Relaxed crystal structures

Sn2TaO2F5 (P-1), relaxed in r2SCAN+rVV10:
{"group": "P-1", "cell": {"a": 11.389, "b": 5.568, "c": 5.432, "alpha": 87.29, "beta": 94.2, "gamma": 116.34}, "sites": [["Ta", "2i", 0.7251, 0.9288, 0.7186], ["Sn", "2i", 0.9966, 0.2437, 0.215], ["Sn", "2i", 0.6069, 0.2522, 0.1939], ["O", "2i", 0.8721, 0.9848, -0.0793], ["O", "2i", 0.6095, 0.9881, -0.0805], ["F", "2i", 0.7896, 0.8263, 0.4382], ["F", "2i", 0.5812, 0.8973, 0.4386], ["F", "2i", 0.8014, 0.2887, 0.5783], ["F", "2i", 0.6273, 0.5474, 0.775], ["F", "2i", 0.8904, 0.4854, 0.0697]]}

Sn2TaO2F5 (C2/c), no spin, relaxed in r2SCAN+rVV10:
{"group": "C2/c", "cell": {"a": 7.442, "b": 11.659, "c": 8.384, "beta": 89.35}, "sites": [["Ta", "4e", 0, 0.2146, 0.25], ["Sn", "8f", 0.8098, 0.9447, 0.4231], ["O", "8f", 0.9809, 0.098, 0.414], ["F", "4e", 0, 0.8902, 0.25], ["F", "8f", 0.9124, 0.3332, 0.39], ["F", "8f", 0.7536, 0.2208, 0.1732]]}

Sn2(BF4)F3 (C2/m), relaxed in r2SCAN+rVV10:
{"group": "C2/m", "cell": {"a": 15.794, "b": 5.256, "c": 7.588, "beta": 109.38}, "sites": [["Sn", "4i", 0.1199, 1, 0.1108], ["Sn", "4i", 0.1735, 1, 0.6343], ["B", "4i", 0.4457, 1, 0.2271], ["F", "4i", 0.1963, 1, 0.9259], ["F", "4i", 0.3749, 1, 0.3022], ["F", "4i", 0.4072, 1, 0.0293], ["F", "8j", 0.0035, 0.2805, 0.7166], ["F", "8j", 0.2149, 0.2492, 0.2955]]}

HfSn2OF6 (P-1), relaxed in r2SCAN+rVV10:
{"group": "P-1", "cell": {"a": 9.633, "b": 6.467, "c": 5.555, "alpha": 87.63, "beta": 98.28, "gamma": 102.8}, "sites": [["Hf", "2i", 0.3093, 0.7047, 0.444], ["Sn", "2i", 1.0254, 0.7743, 0.9157], ["Sn", "2i", 0.346, 0.2253, 0.9516], ["O", "2i", 0.1329, 0.093, 0.9722], ["F", "2i", 0.1034, 0.7358, 0.305], ["F", "2i", 0.3674, 0.9166, 0.1803], ["F", "2i", 0.2978, 0.9276, 0.6747], ["F", "2i", 0.5111, 0.7132, 0.5615], ["F", "2i", 0.2378, 0.4684, 0.6661], ["F", "2i", 0.2775, 0.4842, 0.1843]]}

Sn2TaO2F5 (P-1), no spin, relaxed in r2SCAN+rVV10:
{"group": "P-1", "cell": {"a": 9.729, "b": 6.401, "c": 5.539, "alpha": 88.88, "beta": 98.04, "gamma": 103.48}, "sites": [["Ta", "2i", 0.3003, 0.7263, 0.4553], ["Sn", "2i", 1.0165, 0.7682, 0.9053], ["Sn", "2i", 0.3424, 0.2044, 0.9193], ["O", "2i", 0.1303, 0.0911, 0.9618], ["F", "2i", 0.1035, 0.7471, 0.3062], ["F", "2i", 0.3662, 0.9279, 0.2004], ["O", "2i", 0.2997, 0.9273, 0.6802], ["F", "2i", 0.4903, 0.7015, 0.5405], ["F", "2i", 0.2246, 0.4778, 0.6373], ["F", "2i", 0.2669, 0.5109, 0.1813]]}

Sn2TaO2F5 (P-1), relaxed in r2SCAN+rVV10:
{"group": "P-1", "cell": {"a": 9.508, "b": 8.905, "c": 3.849, "alpha": 77.48, "beta": 89.96, "gamma": 99.14}, "sites": [["Ta", "2i", 0.725, 0.373, 0.5727], ["Sn", "2i", 0.0467, 0.1752, 0.1622], ["Sn", "2i", 0.3365, 0.0606, 0.7185], ["O", "2i", 0.1104, 0.0508, 0.7238], ["O", "2i", 0.7215, 0.3576, 0.0726], ["F", "2i", 0.2962, 0.18, 0.1591], ["F", "2i", 0.5202, 0.3272, 0.5838], ["F", "2i", 0.7528, 0.5929, 0.4535], ["F", "2i", 0.7229, 0.1388, 0.6814], ["F", "2i", 0.9245, 0.3671, 0.5637]]}

Sn2TaO2F5 (P-1), no spin, relaxed in r2SCAN+rVV10:
{"group": "P-1", "cell": {"a": 8.946, "b": 7.373, "c": 5.574, "alpha": 76.02, "beta": 100.98, "gamma": 98.66}, "sites": [["Ta", "2i", 0.1129, 0.8998, 0.8124], ["Sn", "2i", 0.4812, 0.1827, 0.6627], ["Sn", "2i", 0.2551, 0.4586, 0.0072], ["O", "1a", 0, 0, 0], ["O", "1b", 0, 0, 0.5], ["O", "2i", 0.2871, 0.0686, 0.8253], ["F", "2i", 0.9546, 0.6655, 0.8103], ["F", "2i", 0.197, 0.7075, 0.1228], ["F", "2i", 0.2181, 0.7454, 0.6628], ["F", "2i", 0.5243, 0.3387, 0.9415], ["F", "2i", 0.3525, 0.3903, 0.4138]]}

Sn2WO3F4 (P-1), no spin, relaxed in r2SCAN+rVV10:
{"group": "P-1", "cell": {"a": 8.955, "b": 7.856, "c": 5.339, "alpha": 68.28, "beta": 88.92, "gamma": 96.38}, "sites": [["W", "2i", 0.0683, 0.8524, 0.8258], ["Sn", "2i", 0.4552, 0.1585, 0.6513], ["Sn", "2i", 0.2976, 0.4882, -0.0184], ["O", "1a", 0, 0, 0], ["O", "1b", 0, 0, 0.5], ["O", "2i", 0.2594, -0.0187, 0.7571], ["O", "2i", 0.8954, 0.6903, 0.9317], ["F", "2i", 0.1565, 0.6735, 0.1344], ["F", "2i", 0.1376, 0.7016, 0.6419], ["F", "2i", 0.4053, 0.2236, 0.9861], ["F", "2i", 0.3335, 0.3736, 0.4204]]}
